Relaxed structures from a DFT study of Si substituting for Al at the Σ3 (111)[1-10] symmetric tilt grain boundary in CsCl-type RuAl

They can include metastable forms and reference structures, such as a clean host or a free molecule. Learned potentials proposed many of the starting structures, and made any amorphous part.

A periodic cell (55 Al, 56 Ru and 1 Si atoms), relaxed in r2SCAN with the first 20 atoms held:
112
Lattice="8.4373 0 0 4.2186 7.3069 0 0 0 24.9677" pbc="T T T"
Al 4.219 1.218 0
Al 8.437 1.218 0
Al 6.328 4.871 0
Al 10.547 4.871 0
Ru 2.109 0 1.16
Ru 6.328 0 1.16
Ru 4.219 3.653 1.16
Ru 8.437 3.653 1.16
Al 2.109 2.436 1.958
Al 6.328 2.436 1.958
Al 4.219 6.089 1.958
Al 8.437 6.089 1.958
Al 2.109 2.436 23.01
Al 6.328 2.436 23.01
Al 4.219 6.089 23.01
Al 8.437 6.089 23.01
Ru 2.109 0 23.808
Ru 6.328 0 23.808
Ru 4.219 3.653 23.808
Ru 8.437 3.653 23.808
Ru 4.219 1.217 2.612
Ru 8.437 1.217 2.613
Ru 6.328 4.871 2.613
Ru 10.547 4.871 2.613
Al 4.219 3.654 3.751
Al 8.438 3.652 3.755
Al 6.327 7.305 3.751
Al 10.548 7.305 3.751
Ru 2.109 2.435 4.489
Ru 6.328 2.435 4.489
Ru 4.219 6.089 4.493
Ru 8.438 6.088 4.489
Al 4.219 1.218 5.353
Al 8.438 1.22 5.365
Al 6.33 4.871 5.365
Al 10.545 4.871 5.365
Ru 2.114 0.004 6.241
Ru 6.324 0.004 6.241
Ru 4.219 3.65 6.241
Ru 8.438 3.655 6.249
Al 2.111 2.438 7.119
Al 6.327 2.438 7.12
Al 4.219 6.092 7.12
Al 8.438 6.092 7.119
Ru 4.219 1.221 8.024
Ru 8.438 1.225 8.005
Ru 6.331 4.873 8.004
Ru 10.544 4.873 8.004
Al 4.219 3.686 8.717
Al 8.438 3.657 8.745
Al 6.304 7.297 8.719
Al 10.572 7.297 8.718
Ru 2.141 2.421 9.869
Ru 6.298 2.421 9.87
Ru 4.219 6.092 9.898
Ru 8.438 6.128 9.868
Si 4.218 1.22 10.42
Al 8.438 1.217 10.543
Al 6.326 4.876 10.542
Al 10.55 4.876 10.542
Ru 2.182 0.044 11.309
Ru 6.256 0.045 11.308
Ru 4.22 3.572 11.306
Ru 8.438 3.656 11.325
Al 2.08 2.458 12.508
Al 6.357 2.458 12.509
Al 4.218 6.095 12.48
Al 8.438 6.06 12.507
Ru 2.111 0.003 13.632
Ru 6.326 0.003 13.631
Ru 4.218 3.654 13.629
Ru 8.437 3.656 13.663
Al 4.219 1.221 14.441
Al 8.436 1.215 14.445
Al 6.323 4.875 14.445
Al 10.551 4.876 14.445
Ru 2.109 2.438 15.111
Ru 6.327 2.438 15.112
Ru 4.219 6.093 15.104
Ru 8.436 6.093 15.11
Al 2.108 0.003 16.229
Al 6.328 0.003 16.228
Al 4.218 3.658 16.227
Al 8.437 3.657 16.24
Ru 4.218 1.221 16.975
Ru 8.437 1.22 16.978
Ru 6.327 4.875 16.978
Ru 10.547 4.875 16.977
Al 2.109 2.438 17.847
Al 6.327 2.438 17.847
Al 4.218 6.091 17.845
Al 8.437 6.092 17.847
Ru 2.109 0.001 18.725
Ru 6.328 0.001 18.724
Ru 4.218 3.655 18.724
Ru 8.437 3.655 18.729
Al 4.218 1.218 19.606
Al 8.437 1.218 19.608
Al 6.327 4.871 19.608
Al 10.547 4.871 19.608
Ru 2.109 2.435 20.478
Ru 6.327 2.435 20.478
Ru 4.218 6.088 20.478
Ru 8.437 6.089 20.478
Al 4.218 3.652 21.216
Al 8.437 3.652 21.218
Al 6.328 7.306 21.216
Al 10.546 7.306 21.216
Ru 4.219 1.217 22.354
Ru 8.437 1.217 22.353
Ru 6.328 4.871 22.353
Ru 10.547 4.871 22.353

A periodic cell (55 Al, 56 Ru and 1 Si atoms), relaxed in r2SCAN with the first 20 atoms held:
112
Lattice="8.4373 0 0 4.2186 7.3069 0 0 0 24.9677" pbc="T T T"
Al 4.219 1.218 0
Al 8.437 1.218 0
Al 6.328 4.871 0
Al 10.547 4.871 0
Ru 2.109 0 1.16
Ru 6.328 0 1.16
Ru 4.219 3.653 1.16
Ru 8.437 3.653 1.16
Al 2.109 2.436 1.958
Al 6.328 2.436 1.958
Al 4.219 6.089 1.958
Al 8.437 6.089 1.958
Al 2.109 2.436 23.01
Al 6.328 2.436 23.01
Al 4.219 6.089 23.01
Al 8.437 6.089 23.01
Ru 2.109 0 23.808
Ru 6.328 0 23.808
Ru 4.219 3.653 23.808
Ru 8.437 3.653 23.808
Ru 4.219 1.217 2.614
Ru 8.437 1.217 2.614
Ru 6.328 4.871 2.614
Ru 10.547 4.871 2.614
Al 4.219 3.652 3.753
Al 8.438 3.652 3.753
Al 6.328 7.305 3.753
Al 10.547 7.306 3.756
Ru 2.11 2.435 4.489
Ru 6.329 2.435 4.491
Ru 4.219 6.089 4.491
Ru 8.438 6.089 4.491
Al 4.22 1.217 5.364
Al 8.437 1.217 5.364
Al 6.329 4.871 5.361
Al 10.547 4.873 5.364
Ru 2.11 0.003 6.245
Ru 6.329 0.002 6.249
Ru 4.218 3.654 6.245
Ru 8.439 3.654 6.245
Al 2.11 2.438 7.119
Al 6.329 2.437 7.123
Al 4.219 6.092 7.123
Al 8.439 6.092 7.122
Ru 4.213 1.224 8.002
Ru 8.444 1.224 8.003
Ru 6.329 4.874 7.989
Ru 10.547 4.867 8.002
Al 2.11 0 8.735
Al 6.329 0.004 8.74
Al 4.223 3.659 8.733
Al 8.435 3.659 8.735
Ru 6.329 2.459 9.861
Ru 4.237 6.082 9.861
Ru 8.421 6.082 9.86
Ru 2.112 2.439 9.966
Al 4.256 1.199 10.519
Al 8.403 1.2 10.519
Al 6.33 4.874 10.539
Al 10.547 4.915 10.518
Ru 2.11 0.042 11.324
Ru 6.329 0.002 11.329
Ru 4.187 3.637 11.321
Ru 8.473 3.636 11.324
Si 2.109 2.443 12.486
Al 6.328 2.448 12.485
Al 4.227 6.09 12.485
Al 8.429 6.09 12.483
Ru 2.108 0.041 13.644
Ru 6.326 0.001 13.641
Ru 4.183 3.636 13.641
Ru 8.469 3.636 13.645
Al 4.252 1.2 14.449
Al 8.401 1.199 14.45
Al 6.326 4.872 14.428
Al 10.546 4.912 14.45
Ru 2.107 2.437 15.006
Ru 6.327 2.457 15.108
Ru 4.234 6.082 15.108
Ru 8.419 6.081 15.106
Al 6.327 0.003 16.229
Al 4.22 3.658 16.231
Al 8.433 3.658 16.234
Al 6.327 7.306 16.233
Ru 4.212 1.223 16.966
Ru 8.442 1.223 16.966
Ru 6.327 4.873 16.979
Ru 10.546 4.867 16.966
Al 2.108 2.437 17.849
Al 6.327 2.437 17.845
Al 4.217 6.091 17.846
Al 8.437 6.091 17.845
Ru 2.108 0.002 18.723
Ru 6.327 0.001 18.72
Ru 4.216 3.653 18.722
Ru 8.438 3.653 18.723
Al 4.219 1.217 19.604
Al 8.436 1.217 19.604
Al 6.327 4.871 19.607
Al 10.546 4.872 19.604
Ru 2.109 2.434 20.479
Ru 6.327 2.434 20.477
Ru 4.218 6.088 20.477
Ru 8.437 6.088 20.477
Al 4.218 3.652 21.215
Al 8.437 3.652 21.215
Al 6.327 7.305 21.215
Al 10.546 7.305 21.213
Ru 4.218 1.217 22.354
Ru 8.437 1.217 22.354
Ru 6.328 4.87 22.354
Ru 10.546 4.871 22.354

A slab (55 Al, 56 Ru and 1 Si atoms, net moment 8.4 μB), relaxed in r2SCAN with the first 20 atoms held:
112
Lattice="8.4373 0 0 4.2186 7.3069 0 0 0 36.33" pbc="T T F"
Al 2.105 2.441 15.773
Al 6.323 2.441 15.773
Al 4.214 6.095 15.773
Al 8.433 6.095 15.773
Ru 2.105 0.006 16.574
Ru 6.323 0.006 16.574
Ru 4.214 3.659 16.574
Ru 8.433 3.659 16.574
Al 4.214 1.224 17.731
Al 8.433 1.224 17.731
Al 6.323 4.877 17.731
Al 10.542 4.877 17.731
Ru 2.105 0.006 18.892
Ru 6.323 0.006 18.892
Ru 4.214 3.659 18.892
Ru 8.433 3.659 18.892
Al 2.105 2.441 19.678
Al 6.323 2.441 19.678
Al 4.214 6.095 19.678
Al 8.433 6.095 19.678
Ru 4.406 3.74 6.532
Ru 8.243 3.717 6.484
Ru 6.292 7.182 6.463
Ru 10.571 7.296 6.571
Al 4.144 1.214 7.203
Al 8.502 1.264 7.206
Al 10.511 4.774 7.192
Si 6.366 4.962 7.303
Ru 6.31 2.472 7.882
Ru 4.196 6.078 7.896
Ru 2.119 2.431 7.986
Ru 8.456 6.086 7.951
Al 2.112 0.026 8.954
Al 6.319 0.015 9.008
Al 4.171 3.64 8.995
Al 8.474 3.643 8.967
Ru 6.321 4.872 9.713
Ru 4.222 1.22 9.772
Ru 8.428 1.218 9.762
Ru 10.544 4.889 9.769
Al 2.104 2.441 10.624
Al 6.326 2.445 10.614
Al 4.221 6.091 10.614
Al 8.427 6.09 10.62
Ru 6.326 0.006 11.493
Ru 4.223 3.662 11.488
Ru 8.426 3.66 11.478
Ru 6.323 7.304 11.474
Al 4.21 1.222 12.387
Al 8.438 1.224 12.383
Al 6.326 4.879 12.386
Al 10.541 4.873 12.385
Ru 2.105 2.441 13.24
Ru 6.324 2.44 13.24
Ru 4.213 6.094 13.24
Ru 8.434 6.094 13.242
Al 2.105 0.005 13.975
Al 6.324 0.006 13.986
Al 4.215 3.659 13.982
Al 8.433 3.658 13.977
Ru 4.213 1.224 15.111
Ru 8.434 1.224 15.111
Ru 6.324 4.877 15.111
Ru 10.542 4.877 15.111
Ru 4.214 1.224 20.355
Ru 8.433 1.224 20.355
Ru 6.324 4.877 20.354
Ru 10.542 4.877 20.355
Al 2.105 0.005 21.484
Al 6.323 0.005 21.483
Al 4.214 3.658 21.483
Al 8.433 3.658 21.484
Ru 2.105 2.441 22.214
Ru 6.323 2.441 22.214
Ru 4.214 6.095 22.214
Ru 8.433 6.095 22.214
Al 4.214 1.223 23.08
Al 8.433 1.223 23.08
Al 6.323 4.877 23.08
Al 10.542 4.877 23.08
Ru 2.105 0.005 23.98
Ru 6.323 0.006 23.98
Ru 4.214 3.659 23.98
Ru 8.433 3.659 23.98
Al 2.105 2.441 24.809
Al 6.323 2.441 24.809
Al 4.214 6.094 24.809
Al 8.433 6.094 24.809
Ru 4.214 1.222 25.696
Ru 8.433 1.222 25.696
Ru 6.323 4.875 25.696
Ru 10.542 4.875 25.696
Al 2.105 0.004 26.571
Al 6.323 0.004 26.571
Al 4.214 3.658 26.571
Al 8.433 3.658 26.571
Ru 2.105 2.439 27.387
Ru 6.323 2.439 27.387
Ru 4.214 6.093 27.387
Ru 8.433 6.093 27.387
Al 4.214 1.222 28.251
Al 8.433 1.222 28.251
Al 6.323 4.875 28.251
Al 10.542 4.875 28.251
Ru 2.105 0.004 29.178
Ru 6.323 0.004 29.177
Ru 4.214 3.657 29.178
Ru 8.433 3.657 29.178
Al 2.105 2.438 29.837
Al 6.323 2.438 29.837
Al 4.214 6.091 29.837
Al 8.433 6.091 29.837

A slab (55 Al, 56 Ru and 1 Si atoms, net moment 8.4 μB), relaxed in r2SCAN with the first 20 atoms held:
112
Lattice="8.4373 0 0 4.2186 7.3069 0 0 0 36.33" pbc="T T F"
Al 2.105 2.441 15.773
Al 6.323 2.441 15.773
Al 4.214 6.095 15.773
Al 8.433 6.095 15.773
Ru 2.105 0.006 16.574
Ru 6.323 0.006 16.574
Ru 4.214 3.659 16.574
Ru 8.433 3.659 16.574
Al 4.214 1.224 17.731
Al 8.433 1.224 17.731
Al 6.323 4.877 17.731
Al 10.542 4.877 17.731
Ru 2.105 0.006 18.892
Ru 6.323 0.006 18.892
Ru 4.214 3.659 18.892
Ru 8.433 3.659 18.892
Al 2.105 2.441 19.678
Al 6.323 2.441 19.678
Al 4.214 6.095 19.678
Al 8.433 6.095 19.678
Ru 4.361 3.73 6.472
Ru 8.245 3.742 6.527
Ru 6.38 7.15 6.482
Ru 6.311 0.005 6.572
Al 8.524 1.222 7.197
Al 4.16 1.287 7.206
Al 10.556 4.792 7.197
Si 6.259 4.909 7.304
Ru 6.354 2.457 7.895
Ru 4.196 6.096 7.944
Ru 8.423 6.088 7.886
Ru 2.099 2.441 7.986
Al 2.094 0.039 8.967
Al 6.322 0.01 9.008
Al 4.184 3.646 8.96
Al 8.476 3.642 8.993
Ru 6.326 4.877 9.714
Ru 4.22 1.221 9.763
Ru 8.422 1.222 9.77
Ru 10.541 4.889 9.769
Al 2.104 2.443 10.624
Al 6.322 2.449 10.615
Al 4.22 6.093 10.62
Al 8.427 6.094 10.614
Ru 6.321 0.007 11.493
Ru 4.221 3.663 11.476
Ru 8.425 3.665 11.487
Ru 6.324 7.306 11.478
Al 4.21 1.227 12.383
Al 8.436 1.225 12.385
Al 6.321 4.879 12.387
Al 10.544 4.874 12.385
Ru 2.104 2.442 13.24
Ru 6.324 2.442 13.241
Ru 4.213 6.096 13.242
Ru 8.433 6.096 13.24
Al 2.105 0.006 13.977
Al 6.322 0.007 13.986
Al 4.214 3.659 13.976
Al 8.432 3.66 13.982
Ru 4.213 1.225 15.111
Ru 8.433 1.224 15.111
Ru 6.323 4.878 15.111
Ru 10.543 4.878 15.111
Ru 4.214 1.224 20.355
Ru 8.433 1.224 20.355
Ru 6.324 4.877 20.354
Ru 10.542 4.877 20.355
Al 2.105 0.005 21.484
Al 6.323 0.005 21.483
Al 4.214 3.659 21.484
Al 8.433 3.659 21.484
Ru 2.105 2.441 22.214
Ru 6.323 2.441 22.214
Ru 4.214 6.095 22.214
Ru 8.433 6.095 22.214
Al 4.214 1.224 23.08
Al 8.433 1.223 23.08
Al 6.323 4.877 23.08
Al 10.542 4.877 23.08
Ru 2.105 0.006 23.98
Ru 6.323 0.006 23.98
Ru 4.214 3.659 23.98
Ru 8.433 3.659 23.98
Al 2.105 2.441 24.809
Al 6.323 2.441 24.809
Al 4.214 6.094 24.809
Al 8.433 6.094 24.809
Ru 4.214 1.222 25.696
Ru 8.433 1.222 25.696
Ru 6.323 4.876 25.696
Ru 10.542 4.876 25.696
Al 2.105 0.004 26.571
Al 6.323 0.004 26.571
Al 4.214 3.658 26.571
Al 8.433 3.658 26.571
Ru 2.105 2.439 27.387
Ru 6.323 2.439 27.387
Ru 4.214 6.093 27.387
Ru 8.433 6.093 27.387
Al 4.214 1.222 28.251
Al 8.433 1.222 28.251
Al 6.323 4.876 28.25
Al 10.542 4.876 28.25
Ru 2.105 0.004 29.178
Ru 6.323 0.004 29.177
Ru 4.214 3.658 29.178
Ru 8.433 3.658 29.178
Al 2.105 2.438 29.837
Al 6.323 2.438 29.837
Al 4.214 6.091 29.837
Al 8.433 6.091 29.837

A slab (55 Al, 56 Ru and 1 Si atoms, net moment 8.6 μB), relaxed in r2SCAN with the first 20 atoms held:
112
Lattice="8.4373 0 0 4.2186 7.3069 0 0 0 36.33" pbc="T T F"
Al 2.105 2.441 15.773
Al 6.323 2.441 15.773
Al 4.214 6.095 15.773
Al 8.433 6.095 15.773
Ru 2.105 0.006 16.574
Ru 6.323 0.006 16.574
Ru 4.214 3.659 16.574
Ru 8.433 3.659 16.574
Al 4.214 1.224 17.731
Al 8.433 1.224 17.731
Al 6.323 4.877 17.731
Al 10.542 4.877 17.731
Ru 2.105 0.006 18.892
Ru 6.323 0.006 18.892
Ru 4.214 3.659 18.892
Ru 8.433 3.659 18.892
Al 2.105 2.441 19.678
Al 6.323 2.441 19.678
Al 4.214 6.095 19.678
Al 8.433 6.095 19.678
Ru 4.042 3.534 6.475
Ru 8.403 3.868 6.475
Ru 10.73 7.231 6.477
Ru 2.1 0.006 6.72
Al 4.396 1.142 7.171
Al 8.407 1.428 7.17
Al 6.153 4.757 7.17
Al 10.538 4.877 7.295
Ru 2.195 2.38 7.927
Ru 8.328 6.046 7.927
Ru 4.216 6.209 7.927
Ru 6.32 2.443 8.023
Al 6.284 0.016 8.967
Al 8.44 3.626 8.966
Al 4.235 3.688 8.966
Si 2.101 0.008 9.089
Ru 4.16 1.197 9.739
Ru 8.479 1.195 9.739
Ru 6.322 4.937 9.738
Ru 10.539 4.879 9.781
Al 6.321 2.443 10.621
Al 2.1 2.462 10.639
Al 4.196 6.086 10.639
Al 8.447 6.088 10.639
Ru 2.103 0.007 11.476
Ru 6.32 0.01 11.478
Ru 4.215 3.659 11.478
Ru 8.427 3.658 11.478
Al 4.215 1.226 12.373
Al 8.428 1.227 12.373
Al 6.321 4.875 12.373
Al 10.54 4.878 12.397
Ru 2.104 2.437 13.242
Ru 6.322 2.442 13.239
Ru 4.216 6.1 13.241
Ru 8.426 6.098 13.241
Al 2.103 0.006 13.989
Al 6.321 0.008 13.977
Al 4.214 3.66 13.977
Al 8.431 3.659 13.977
Ru 4.214 1.226 15.111
Ru 8.431 1.224 15.112
Ru 6.324 4.877 15.112
Ru 10.541 4.878 15.112
Ru 4.214 1.224 20.355
Ru 8.432 1.224 20.354
Ru 6.323 4.877 20.354
Ru 10.542 4.877 20.355
Al 2.105 0.005 21.483
Al 6.323 0.005 21.484
Al 4.214 3.659 21.484
Al 8.433 3.659 21.484
Ru 2.105 2.441 22.214
Ru 6.323 2.441 22.214
Ru 4.214 6.095 22.214
Ru 8.433 6.095 22.214
Al 4.214 1.224 23.08
Al 8.433 1.224 23.08
Al 6.323 4.877 23.08
Al 10.542 4.877 23.08
Ru 2.105 0.006 23.98
Ru 6.323 0.006 23.98
Ru 4.214 3.659 23.981
Ru 8.433 3.659 23.981
Al 2.105 2.441 24.809
Al 6.323 2.441 24.809
Al 4.214 6.094 24.809
Al 8.432 6.094 24.809
Ru 4.214 1.222 25.696
Ru 8.433 1.222 25.696
Ru 6.323 4.876 25.696
Ru 10.542 4.876 25.696
Al 2.105 0.004 26.571
Al 6.323 0.004 26.571
Al 4.214 3.658 26.571
Al 8.433 3.658 26.571
Ru 2.105 2.439 27.387
Ru 6.323 2.439 27.387
Ru 4.214 6.093 27.387
Ru 8.433 6.093 27.387
Al 4.214 1.222 28.251
Al 8.433 1.222 28.251
Al 6.323 4.876 28.251
Al 10.542 4.876 28.25
Ru 2.105 0.004 29.177
Ru 6.323 0.004 29.178
Ru 4.214 3.658 29.178
Ru 8.433 3.658 29.178
Al 2.105 2.438 29.837
Al 6.323 2.438 29.837
Al 4.214 6.092 29.837
Al 8.432 6.092 29.837

A slab (55 Al, 56 Ru and 1 Si atoms, net moment 9 μB), relaxed in r2SCAN with the first 20 atoms held:
112
Lattice="8.4373 0 0 4.2186 7.3069 0 0 0 36.33" pbc="T T F"
Al 2.105 2.441 15.773
Al 6.323 2.441 15.773
Al 4.214 6.095 15.773
Al 8.433 6.095 15.773
Ru 2.105 0.006 16.574
Ru 6.323 0.006 16.574
Ru 4.214 3.659 16.574
Ru 8.433 3.659 16.574
Al 4.214 1.224 17.731
Al 8.433 1.224 17.731
Al 6.323 4.877 17.731
Al 10.542 4.877 17.731
Ru 2.105 0.006 18.892
Ru 6.323 0.006 18.892
Ru 4.214 3.659 18.892
Ru 8.433 3.659 18.892
Al 2.105 2.441 19.678
Al 6.323 2.441 19.678
Al 4.214 6.095 19.678
Al 8.433 6.095 19.678
Ru 4.048 3.619 6.49
Ru 8.267 3.621 6.49
Ru 6.489 7.273 6.49
Ru 10.708 7.274 6.49
Al 4.37 1.215 7.216
Al 8.589 1.216 7.216
Al 6.166 4.869 7.216
Al 10.386 4.869 7.216
Ru 2.209 2.453 7.919
Ru 6.428 2.453 7.918
Ru 4.109 6.107 7.919
Ru 8.328 6.106 7.919
Al 2.059 0.011 8.976
Al 6.278 0.011 8.976
Al 4.26 3.664 8.976
Al 8.478 3.664 8.976
Ru 4.206 1.226 9.763
Ru 8.425 1.226 9.763
Ru 6.331 4.88 9.763
Ru 10.55 4.88 9.763
Al 2.102 2.443 10.619
Al 6.321 2.443 10.619
Al 4.217 6.097 10.619
Al 8.435 6.097 10.619
Ru 2.103 0.005 11.483
Ru 6.322 0.005 11.483
Ru 4.215 3.659 11.483
Ru 8.434 3.659 11.483
Al 4.215 1.224 12.383
Al 8.434 1.224 12.384
Al 6.322 4.877 12.383
Al 10.541 4.877 12.383
Ru 2.107 2.442 13.242
Ru 6.325 2.442 13.242
Ru 4.212 6.095 13.242
Ru 8.431 6.095 13.242
Al 2.103 0.006 13.98
Al 6.322 0.006 13.979
Al 4.215 3.659 13.98
Al 8.434 3.659 13.98
Ru 4.213 1.224 15.11
Ru 8.432 1.224 15.11
Ru 6.324 4.878 15.111
Ru 10.543 4.878 15.111
Ru 4.216 1.223 20.353
Ru 8.431 1.223 20.353
Ru 6.324 4.877 20.356
Ru 10.542 4.879 20.353
Al 2.105 0.003 21.483
Al 6.324 0.005 21.488
Al 4.216 3.659 21.483
Al 8.431 3.659 21.483
Ru 2.105 2.441 22.203
Ru 6.324 2.441 22.216
Ru 4.214 6.094 22.216
Ru 8.433 6.094 22.216
Al 4.215 1.223 23.079
Al 8.432 1.223 23.079
Al 6.323 4.876 23.088
Al 10.542 4.877 23.08
Ru 2.105 0.004 23.98
Ru 6.324 0.006 23.988
Ru 4.216 3.66 23.98
Ru 8.431 3.66 23.98
Al 2.105 2.441 24.767
Al 6.323 2.444 24.817
Al 4.216 6.093 24.817
Al 8.431 6.093 24.817
Ru 4.214 1.222 25.696
Ru 8.433 1.222 25.696
Ru 6.323 4.877 25.707
Ru 10.542 4.875 25.698
Al 6.324 0.005 26.59
Al 4.22 3.662 26.57
Al 8.427 3.662 26.57
Al 6.323 7.306 26.571
Ru 2.105 2.441 27.341
Ru 6.323 2.452 27.407
Ru 4.225 6.087 27.408
Ru 8.422 6.087 27.408
Al 4.235 1.21 28.238
Al 8.412 1.211 28.238
Al 10.542 4.901 28.241
Al 6.323 4.876 28.29
Ru 6.324 0.006 29.211
Ru 2.105 0.095 29.193
Ru 4.139 3.613 29.191
Ru 8.508 3.613 29.191
Si 2.105 2.443 29.67
Al 6.324 2.49 29.848
Al 4.256 6.068 29.849
Al 8.39 6.068 29.849

A slab (56 Al and 56 Ru atoms, net moment 9 μB), relaxed in r2SCAN with the first 20 atoms held:
112
Lattice="8.4373 0 0 4.2186 7.3069 0 0 0 36.33" pbc="T T F"
Al 2.105 2.441 15.773
Al 6.323 2.441 15.773
Al 4.214 6.095 15.773
Al 8.433 6.095 15.773
Ru 2.105 0.006 16.574
Ru 6.323 0.006 16.574
Ru 4.214 3.659 16.574
Ru 8.433 3.659 16.574
Al 4.214 1.224 17.731
Al 8.433 1.224 17.731
Al 6.323 4.877 17.731
Al 10.542 4.877 17.731
Ru 2.105 0.006 18.892
Ru 6.323 0.006 18.892
Ru 4.214 3.659 18.892
Ru 8.433 3.659 18.892
Al 2.105 2.441 19.678
Al 6.323 2.441 19.678
Al 4.214 6.095 19.678
Al 8.433 6.095 19.678
Ru 2.056 0.159 6.476
Ru 4.373 3.62 6.477
Ru 8.437 3.653 6.541
Ru 10.425 7.196 6.475
Al 4.209 1.224 7.245
Al 8.287 1.166 7.214
Al 10.661 4.783 7.215
Al 6.353 5.025 7.214
Ru 2.039 2.372 7.897
Ru 6.29 2.531 7.899
Ru 8.529 6.079 7.899
Ru 4.217 6.093 7.969
Al 6.347 0.036 8.967
Al 4.176 3.664 8.968
Al 8.431 3.662 9.001
Al 6.339 7.28 8.967
Ru 4.214 1.224 9.764
Ru 8.438 1.23 9.765
Ru 6.324 4.871 9.766
Ru 10.535 4.88 9.766
Al 2.106 2.443 10.616
Al 6.324 2.44 10.616
Al 4.213 6.096 10.619
Al 8.431 6.096 10.616
Ru 2.107 0.006 11.48
Ru 6.322 0.008 11.48
Ru 4.213 3.657 11.48
Ru 8.433 3.659 11.492
Al 4.214 1.224 12.386
Al 8.432 1.222 12.384
Al 6.322 4.879 12.384
Al 10.544 4.879 12.384
Ru 2.103 2.441 13.241
Ru 6.323 2.444 13.242
Ru 4.214 6.095 13.241
Ru 8.434 6.095 13.242
Al 2.106 0.005 13.978
Al 6.324 0.007 13.978
Al 4.213 3.659 13.978
Al 8.432 3.66 13.985
Ru 4.214 1.224 15.11
Ru 8.434 1.224 15.11
Ru 6.322 4.877 15.111
Ru 10.542 4.879 15.11
Ru 4.214 1.224 20.355
Ru 8.433 1.224 20.355
Ru 6.324 4.877 20.354
Ru 10.542 4.877 20.355
Al 2.105 0.005 21.484
Al 6.323 0.005 21.484
Al 4.214 3.659 21.484
Al 8.433 3.659 21.483
Ru 2.105 2.441 22.214
Ru 6.323 2.441 22.214
Ru 4.214 6.095 22.214
Ru 8.433 6.095 22.214
Al 4.214 1.223 23.08
Al 8.433 1.223 23.08
Al 6.323 4.877 23.08
Al 10.542 4.877 23.08
Ru 2.105 0.006 23.98
Ru 6.323 0.006 23.98
Ru 4.214 3.659 23.98
Ru 8.433 3.659 23.98
Al 2.105 2.441 24.809
Al 6.323 2.441 24.809
Al 4.214 6.094 24.809
Al 8.433 6.094 24.809
Ru 4.214 1.222 25.696
Ru 8.433 1.222 25.696
Ru 6.323 4.876 25.696
Ru 10.542 4.876 25.696
Al 2.105 0.004 26.571
Al 6.323 0.004 26.571
Al 4.214 3.658 26.571
Al 8.433 3.658 26.571
Ru 2.105 2.439 27.387
Ru 6.323 2.439 27.387
Ru 4.214 6.093 27.387
Ru 8.433 6.093 27.387
Al 4.214 1.222 28.251
Al 8.433 1.222 28.251
Al 6.323 4.876 28.251
Al 10.542 4.876 28.251
Ru 2.105 0.004 29.177
Ru 6.323 0.004 29.178
Ru 4.214 3.657 29.177
Ru 8.433 3.658 29.178
Al 2.105 2.438 29.837
Al 6.323 2.438 29.837
Al 4.214 6.091 29.837
Al 8.433 6.091 29.837
